Relaxed surfaces of Ho2Ir (Pnma)

Miller indices refer to the conventional cell with roughly a = 7.2 Å, b = 4.6 Å, c = 8.7 Å. A slab's termination, or an adsorbate's site, needn't be the most stable one. Unless it was free, the lattice is the bulk crystal's, which may come from another functional.

A (001) slab (8 Ho and 4 Ir atoms), relaxed in RPBE with the first 6 atoms held:
12
Lattice="4.6128 0 0 0 7.2912 0 0 0 22.6023" pbc="T T F"
Ho 3.46 2.617 9.801
Ir 3.46 5.519 9.906
Ho 1.153 0.057 10.506
Ho 1.153 3.703 12.097
Ir 3.46 1.873 12.696
Ho 3.46 6.262 12.802
Ho 3.46 0.087 7.702
Ir 1.153 1.724 8.397
Ho 1.153 4.623 8.35
Ir 1.153 5.37 14.205
Ho 1.153 0.978 14.252
Ho 3.46 3.732 14.901

A (001) slab (8 Ho and 4 Ir atoms), relaxed in RPBE with the first 6 atoms held:
12
Lattice="4.6128 0 0 0 7.2912 0 0 0 22.6023" pbc="T T F"
Ho 3.46 0.087 6.452
Ir 1.153 1.724 7.147
Ho 1.153 4.623 7.1
Ho 3.46 2.617 8.551
Ir 3.46 5.519 8.656
Ho 1.153 0.057 9.256
Ho 1.153 3.744 10.825
Ho 3.46 6.414 11.429
Ir 3.46 1.999 11.601
Ir 1.153 5.521 12.848
Ho 1.153 1.062 13.065
Ho 3.46 3.943 13.65

A (001) slab (16 Ho and 8 Ir atoms), relaxed in RPBE with the first 12 atoms held:
24
Lattice="4.6128 7.2912 0 -4.6128 7.2912 0 0 0 22.6023" pbc="T T F"
Ho -1.153 7.378 6.452
Ho 3.46 7.378 6.452
Ho 1.153 4.623 7.1
Ir -3.46 9.015 7.147
Ir 1.153 9.015 7.147
Ho 1.153 11.915 7.1
Ho -1.153 2.617 8.551
Ho -1.153 9.908 8.551
Ir -1.153 5.519 8.656
Ir 3.46 5.519 8.656
Ho -3.46 7.349 9.256
Ho 1.153 7.349 9.256
Ho 1.153 3.747 10.829
Ho 1.153 11.038 10.828
Ho -1.154 6.421 11.433
Ho 3.46 6.421 11.433
Ir -1.153 2.002 11.604
Ir -1.154 9.294 11.604
Ir -3.46 5.524 12.85
Ir 1.153 5.525 12.85
Ho -3.46 8.358 13.071
Ho 1.153 8.359 13.07
Ho -1.153 3.951 13.657
Ho -1.153 11.242 13.657

A (001) slab with CO added as an adsorbate (1 C, 16 Ho, 8 Ir and 1 O atoms), relaxed in RPBE with the first 12 atoms held:
26
Lattice="4.6128 7.2912 0 -4.6128 7.2912 0 0 0 22.6023" pbc="T T F"
Ho -1.153 7.378 6.452
Ho 3.46 7.378 6.452
Ho 1.153 4.623 7.1
Ir -3.46 9.015 7.147
Ir 1.153 9.015 7.147
Ho 1.153 11.915 7.1
Ho -1.153 2.617 8.551
Ho -1.153 9.908 8.551
Ir -1.153 5.519 8.656
Ir 3.46 5.519 8.656
Ho -3.46 7.349 9.256
Ho 1.153 7.349 9.256
Ho 1.153 3.741 10.794
Ho 1.148 11.068 10.774
Ir -1.211 1.963 11.492
Ho -1.15 6.38 11.468
Ho 3.455 6.366 11.459
Ir -1.118 9.242 11.493
Ir -3.456 5.587 12.842
Ir 1.213 5.36 12.973
Ho 1.174 8.277 12.979
Ho -3.431 8.522 13.157
Ho -1.353 3.823 13.636
Ho -1.012 11.111 13.665
C 0.987 3.743 14.156
O -2.74 10.165 14.722

A (001) slab with CO added as an adsorbate (1 C, 16 Ho, 8 Ir and 1 O atoms), relaxed in RPBE with the first 12 atoms held:
26
Lattice="4.6128 7.2912 0 -4.6128 7.2912 0 0 0 22.6023" pbc="T T F"
Ho -1.153 7.378 6.452
Ho 3.46 7.378 6.452
Ho 1.153 4.623 7.1
Ir -3.46 9.015 7.147
Ir 1.153 9.015 7.147
Ho 1.153 11.915 7.1
Ho -1.153 2.617 8.551
Ho -1.153 9.908 8.551
Ir -1.153 5.519 8.656
Ir 3.46 5.519 8.656
Ho -3.46 7.349 9.256
Ho 1.153 7.349 9.256
Ho 1.154 3.728 10.84
Ho 1.153 11.096 10.771
Ho -1.127 6.456 11.455
Ho 3.434 6.456 11.456
Ir -1.137 2.041 11.611
Ir -1.17 9.332 11.612
Ir -3.459 5.551 12.805
Ir 1.153 5.61 13.139
Ho -3.459 8.369 13.073
Ho 1.154 8.466 13.05
Ho -1.199 3.977 13.66
Ho -1.107 11.268 13.661
C 1.158 5.889 15.007
O 1.164 6.069 16.181

A (001) slab with CO added as an adsorbate (1 C, 16 Ho, 8 Ir and 1 O atoms), relaxed in RPBE with the first 12 atoms held:
26
Lattice="4.6128 7.2912 0 -4.6128 7.2912 0 0 0 22.6023" pbc="T T F"
Ho -1.153 7.378 6.452
Ho 3.46 7.378 6.452
Ho 1.153 4.623 7.1
Ir -3.46 9.015 7.147
Ir 1.153 9.015 7.147
Ho 1.153 11.915 7.1
Ho -1.153 2.617 8.551
Ho -1.153 9.908 8.551
Ir -1.153 5.519 8.656
Ir 3.46 5.519 8.656
Ho -3.46 7.349 9.256
Ho 1.153 7.349 9.256
Ho 1.16 11.114 10.773
Ho 1.173 3.809 10.852
Ho 3.446 6.485 11.446
Ho -1.167 6.567 11.412
Ir -1.131 2.089 11.614
Ir -1.14 9.399 11.649
Ir -3.439 5.637 12.781
Ir 1.14 5.658 13.004
Ho -3.461 8.437 13.069
Ho 1.182 8.473 13.06
Ho -1.236 4.081 13.637
Ho -0.943 11.322 13.763
C 1.542 5.192 14.778
O 2.222 4.645 15.65

A (001) slab with H added as an adsorbate (1 H, 16 Ho and 8 Ir atoms), relaxed in RPBE with the first 12 atoms held:
25
Lattice="4.6128 7.2912 0 -4.6128 7.2912 0 0 0 22.6023" pbc="T T F"
Ho -1.153 7.378 6.452
Ho 3.46 7.378 6.452
Ho 1.153 4.623 7.1
Ir -3.46 9.015 7.147
Ir 1.153 9.015 7.147
Ho 1.153 11.915 7.1
Ho -1.153 2.617 8.551
Ho -1.153 9.908 8.551
Ir -1.153 5.519 8.656
Ir 3.46 5.519 8.656
Ho -3.46 7.349 9.256
Ho 1.153 7.349 9.256
Ho 1.153 3.777 10.836
Ho 1.153 11.053 10.815
Ho -1.15 6.445 11.422
Ho 3.456 6.444 11.422
Ir -1.148 2.026 11.603
Ir -1.161 9.318 11.604
Ir -3.461 5.549 12.835
Ir 1.152 5.549 12.918
Ho 1.153 8.365 13.05
Ho -3.461 8.367 13.052
Ho -1.202 3.975 13.656
Ho -1.106 11.266 13.656
H 1.148 4.74 14.44

A (001) slab with H added as an adsorbate (1 H, 16 Ho and 8 Ir atoms), relaxed in RPBE with the first 12 atoms held:
25
Lattice="4.6128 7.2912 0 -4.6128 7.2912 0 0 0 22.6023" pbc="T T F"
Ho -1.153 7.378 6.452
Ho 3.46 7.378 6.452
Ho 1.153 4.623 7.1
Ir -3.46 9.015 7.147
Ir 1.153 9.015 7.147
Ho 1.153 11.915 7.1
Ho -1.153 2.617 8.551
Ho -1.153 9.908 8.551
Ir -1.153 5.519 8.656
Ir 3.46 5.519 8.656
Ho -3.46 7.349 9.256
Ho 1.153 7.349 9.256
Ho 1.153 3.772 10.749
Ho 1.153 11.048 10.843
Ho -1.215 6.406 11.452
Ho 3.522 6.406 11.452
Ir -1.101 2.007 11.58
Ir -1.205 9.298 11.58
Ir 1.153 5.619 12.742
Ir 1.153 12.735 12.923
Ho 1.153 8.43 13.02
Ho -3.46 8.361 13.107
Ho -0.897 3.88 13.679
Ho -1.41 11.172 13.679
H 1.153 2.753 14.618

A (001) slab with H added as an adsorbate (1 H, 16 Ho and 8 Ir atoms), relaxed in RPBE with the first 12 atoms held:
25
Lattice="4.6128 7.2912 0 -4.6128 7.2912 0 0 0 22.6023" pbc="T T F"
Ho -1.153 7.378 6.452
Ho 3.46 7.378 6.452
Ho 1.153 4.623 7.1
Ir -3.46 9.015 7.147
Ir 1.153 9.015 7.147
Ho 1.153 11.915 7.1
Ho -1.153 2.617 8.551
Ho -1.153 9.908 8.551
Ir -1.153 5.519 8.656
Ir 3.46 5.519 8.656
Ho -3.46 7.349 9.256
Ho 1.153 7.349 9.256
Ho 1.16 3.742 10.834
Ho 1.14 11.041 10.77
Ho 3.413 6.401 11.433
Ir -1.182 1.987 11.542
Ho -1.104 6.391 11.463
Ir -1.126 9.284 11.597
Ir -3.473 5.571 12.77
Ir 1.174 5.451 12.904
Ho -3.459 8.39 13.02
Ho 1.196 8.357 13.124
Ho -1.06 11.209 13.648
Ho -1.386 3.832 13.684
H 1.688 9.818 14.744

A (001) slab with S added as an adsorbate (16 Ho, 8 Ir and 1 S atoms), relaxed in RPBE with the first 12 atoms held:
25
Lattice="4.6128 7.2912 0 -4.6128 7.2912 0 0 0 22.6023" pbc="T T F"
Ho -1.153 7.378 6.452
Ho 3.46 7.378 6.452
Ho 1.153 4.623 7.1
Ir -3.46 9.015 7.147
Ir 1.153 9.015 7.147
Ho 1.153 11.915 7.1
Ho -1.153 2.617 8.551
Ho -1.153 9.908 8.551
Ir -1.153 5.519 8.656
Ir 3.46 5.519 8.656
Ho -3.46 7.349 9.256
Ho 1.153 7.349 9.256
Ho 1.153 3.805 10.75
Ho 1.153 11.061 10.811
Ir -1.182 1.99 11.529
Ho -1.168 6.412 11.451
Ho 3.474 6.412 11.451
Ir -1.125 9.281 11.529
Ir 1.153 5.457 12.848
Ir -3.46 5.586 12.849
Ho 1.153 8.282 13.013
Ho -3.46 8.537 13.085
Ho -1.256 3.865 13.653
Ho -1.051 11.156 13.653
S 1.153 3.479 14.834

A (001) slab with S added as an adsorbate (16 Ho, 8 Ir and 1 S atoms), relaxed in RPBE with the first 12 atoms held:
25
Lattice="4.6128 7.2912 0 -4.6128 7.2912 0 0 0 22.6023" pbc="T T F"
Ho -1.153 7.378 6.452
Ho 3.46 7.378 6.452
Ho 1.153 4.623 7.1
Ir -3.46 9.015 7.147
Ir 1.153 9.015 7.147
Ho 1.153 11.915 7.1
Ho -1.153 2.617 8.551
Ho -1.153 9.908 8.551
Ir -1.153 5.519 8.656
Ir 3.46 5.519 8.656
Ho -3.46 7.349 9.256
Ho 1.153 7.349 9.256
Ho 1.129 3.709 10.827
Ho 1.178 11 10.827
Ho -1.153 6.345 11.372
Ir -1.153 9.249 11.358
Ho 3.46 6.464 11.498
Ir -1.153 1.989 11.659
Ir -3.432 5.502 12.822
Ir 1.126 5.502 12.822
Ho -3.253 8.331 13.196
Ho 0.946 8.331 13.196
Ho -1.153 3.913 13.647
Ho -1.153 11.172 13.651
S -1.153 8.899 14.963

A (001) slab with N added as an adsorbate (16 Ho, 8 Ir and 1 N atoms), relaxed in RPBE with the first 12 atoms held:
25
Lattice="4.6128 7.2912 0 -4.6128 7.2912 0 0 0 22.6023" pbc="T T F"
Ho -1.153 7.378 6.452
Ho 3.46 7.378 6.452
Ho 1.153 4.623 7.1
Ir -3.46 9.015 7.147
Ir 1.153 9.015 7.147
Ho 1.153 11.915 7.1
Ho -1.153 2.617 8.551
Ho -1.153 9.908 8.551
Ir -1.153 5.519 8.656
Ir 3.46 5.519 8.656
Ho -3.46 7.349 9.256
Ho 1.153 7.349 9.256
Ho 1.153 11.155 10.712
Ho 1.152 3.878 10.779
Ir -1.178 2.101 11.477
Ho -1.055 6.498 11.479
Ho 3.361 6.497 11.48
Ir -1.128 9.392 11.477
Ir -3.46 5.871 12.609
Ir 1.153 5.508 12.903
Ho -3.46 8.62 12.935
Ho 1.154 8.475 13.169
Ho -1.671 3.945 13.787
Ho -0.636 11.235 13.788
N 1.153 10.231 14.444

A (001) slab with N added as an adsorbate (16 Ho, 8 Ir and 1 N atoms), relaxed in RPBE with the first 12 atoms held:
25
Lattice="4.6128 7.2912 0 -4.6128 7.2912 0 0 0 22.6023" pbc="T T F"
Ho -1.153 7.378 6.452
Ho 3.46 7.378 6.452
Ho 1.153 4.623 7.1
Ir -3.46 9.015 7.147
Ir 1.153 9.015 7.147
Ho 1.153 11.915 7.1
Ho -1.153 2.617 8.551
Ho -1.153 9.908 8.551
Ir -1.153 5.519 8.656
Ir 3.46 5.519 8.656
Ho -3.46 7.349 9.256
Ho 1.153 7.349 9.256
Ho 1.153 3.789 10.712
Ho 1.153 11.054 10.845
Ir -1.208 1.936 11.441
Ir -1.098 9.227 11.441
Ho -1.193 6.383 11.474
Ho 3.5 6.383 11.474
Ir 1.153 5.465 12.779
Ir -3.459 5.516 12.909
Ho 1.153 8.286 13.002
Ho -3.46 8.585 13.068
Ho -1.019 3.788 13.667
Ho -1.287 11.079 13.667
N 1.153 3.359 13.962

A (001) slab (16 Ho and 8 Ir atoms), relaxed in r2SCAN:
24
Lattice="4.569 0 0 0 7.1301 0 0 0 31.1725" pbc="T T F"
Ho 1.142 3.266 7.667
Ho 3.427 6.161 8.233
Ir 3.427 1.768 8.519
Ir 1.142 5.22 9.66
Ho 1.142 0.897 9.915
Ho 3.427 3.575 10.443
Ho 3.427 0.05 12.055
Ho 1.142 4.674 12.64
Ir 1.142 1.8 12.672
Ho 3.427 2.662 14.139
Ir 3.427 5.472 14.191
Ho 1.142 0.122 14.834
Ho 1.142 3.687 16.339
Ir 3.427 1.907 16.981
Ho 3.427 6.227 17.034
Ho 1.142 1.109 18.533
Ir 1.142 5.365 18.5
Ho 3.427 3.615 19.117
Ho 3.427 0.01 20.729
Ho 1.142 4.463 21.258
Ir 1.142 1.655 21.513
Ir 3.427 5.333 22.653
Ho 3.427 2.596 22.939
Ho 1.142 6.831 23.505

A (010) slab (24 Ho and 12 Ir atoms), relaxed in r2SCAN with the first 12 atoms held:
36
Lattice="7.1301 0 0 0 8.6794 0 0 0 26.7625" pbc="T T F"
Ho 2.558 0.712 12.239
Ir 5.395 0.786 12.239
Ir 1.83 3.554 12.239
Ho 6.123 3.628 12.239
Ho 3.518 5.746 12.239
Ho 7.083 7.273 12.239
Ho 0.047 1.407 14.523
Ho 3.612 2.933 14.523
Ho 1.007 5.051 14.523
Ir 5.3 5.125 14.523
Ir 1.735 7.894 14.523
Ho 4.572 7.968 14.523
Ho 2.753 0.809 7.385
Ho 6.318 3.53 7.385
Ho 3.205 5.711 7.797
Ho 6.77 7.308 7.797
Ir 5.349 1.051 8.13
Ir 1.784 3.289 8.13
Ir 5.376 5.292 9.439
Ir 1.811 7.727 9.439
Ho 0.298 1.459 9.862
Ho 3.863 2.881 9.862
Ho 0.925 5.012 10.005
Ho 4.49 8.007 10.005
Ho 2.64 0.672 16.758
Ho 6.205 3.667 16.758
Ho 3.267 5.799 16.901
Ho 6.832 7.22 16.901
Ir 5.319 0.952 17.323
Ir 1.754 3.387 17.323
Ir 5.346 5.39 18.633
Ir 1.781 7.629 18.633
Ho 0.36 1.371 18.966
Ho 3.926 2.968 18.966
Ho 0.813 5.149 19.378
Ho 4.378 7.87 19.378

A (100) slab (16 Ho and 8 Ir atoms), relaxed in r2SCAN with the first 9 atoms held:
24
Lattice="4.569 0 0 0 8.6794 0 0 0 28.6395" pbc="T T F"
Ho 1.142 3.628 12.289
Ir 1.142 0.786 13.017
Ir 3.427 5.125 13.112
Ho 3.427 7.968 13.839
Ho 3.427 2.933 14.8
Ho 1.142 5.746 14.894
Ho 1.142 0.712 15.854
Ir 1.142 3.554 16.582
Ir 3.427 7.894 16.677
Ho 3.427 3.357 7.66
Ho 1.142 6.383 8.074
Ho 1.142 0.957 8.822
Ir 1.142 3.83 9.183
Ir 3.427 7.859 9.462
Ho 3.427 5.132 10.344
Ho 3.427 1.358 11.242
Ho 1.142 7.325 11.341
Ho 3.427 5.143 17.318
Ho 3.427 1.672 18.2
Ho 1.142 7.409 18.647
Ir 3.427 5.96 19.797
Ir 1.142 1.159 19.861
Ho 1.142 4.078 19.877
Ho 3.427 8.586 21.032

A (201) slab (32 Ho and 16 Ir atoms), relaxed in r2SCAN with the first 16 atoms held:
48
Lattice="4.569 0 0 0 18.766 0 0 0 28.0217" pbc="T T F"
Ho 1.142 6.688 11.871
Ir 1.142 1.386 12.02
Ir 3.427 9.352 12.704
Ho 3.427 4.05 12.853
Ho 3.427 0.313 13.349
Ho 3.427 12.021 13.433
Ho 1.142 14.476 13.564
Ir 3.427 16.174 13.756
Ir 1.142 5.301 14.265
Ho 3.427 6.999 14.457
Ho 1.142 9.454 14.589
Ho 1.142 2.396 14.672
Ho 1.142 17.425 15.168
Ir 1.142 12.123 15.317
Ir 3.427 1.323 16.002
Ho 3.427 14.787 16.151
Ho 3.427 3.548 7.814
Ho 1.142 18.311 7.794
Ho 1.142 6.559 8.444
Ir 1.142 2.048 8.548
Ho 1.142 15.116 8.62
Ir 1.142 9.39 9.009
Ir 3.427 17.033 9.254
Ho 3.427 11.96 9.387
Ir 3.427 5.513 9.988
Ho 3.427 1.045 10.053
Ho 3.427 8.426 10.055
Ho 1.142 3.78 10.474
Ir 1.142 13.284 10.639
Ho 3.427 14.906 11.126
Ho 1.142 17.452 11.215
Ho 1.142 10.483 11.443
Ho 3.427 10.993 16.578
Ho 3.427 4.023 16.807
Ho 1.142 6.569 16.895
Ir 3.427 8.191 17.383
Ho 3.427 17.695 17.548
Ho 1.142 1.664 17.968
Ho 1.142 13.049 17.966
Ir 1.142 15.962 18.033
Ho 1.142 9.515 18.635
Ir 1.142 4.442 18.768
Ir 3.427 12.085 19.013
Ho 3.427 6.359 19.401
Ir 3.427 0.662 19.473
Ho 3.427 14.916 19.578
Ho 3.427 3.165 20.228
Ho 1.142 17.927 20.207
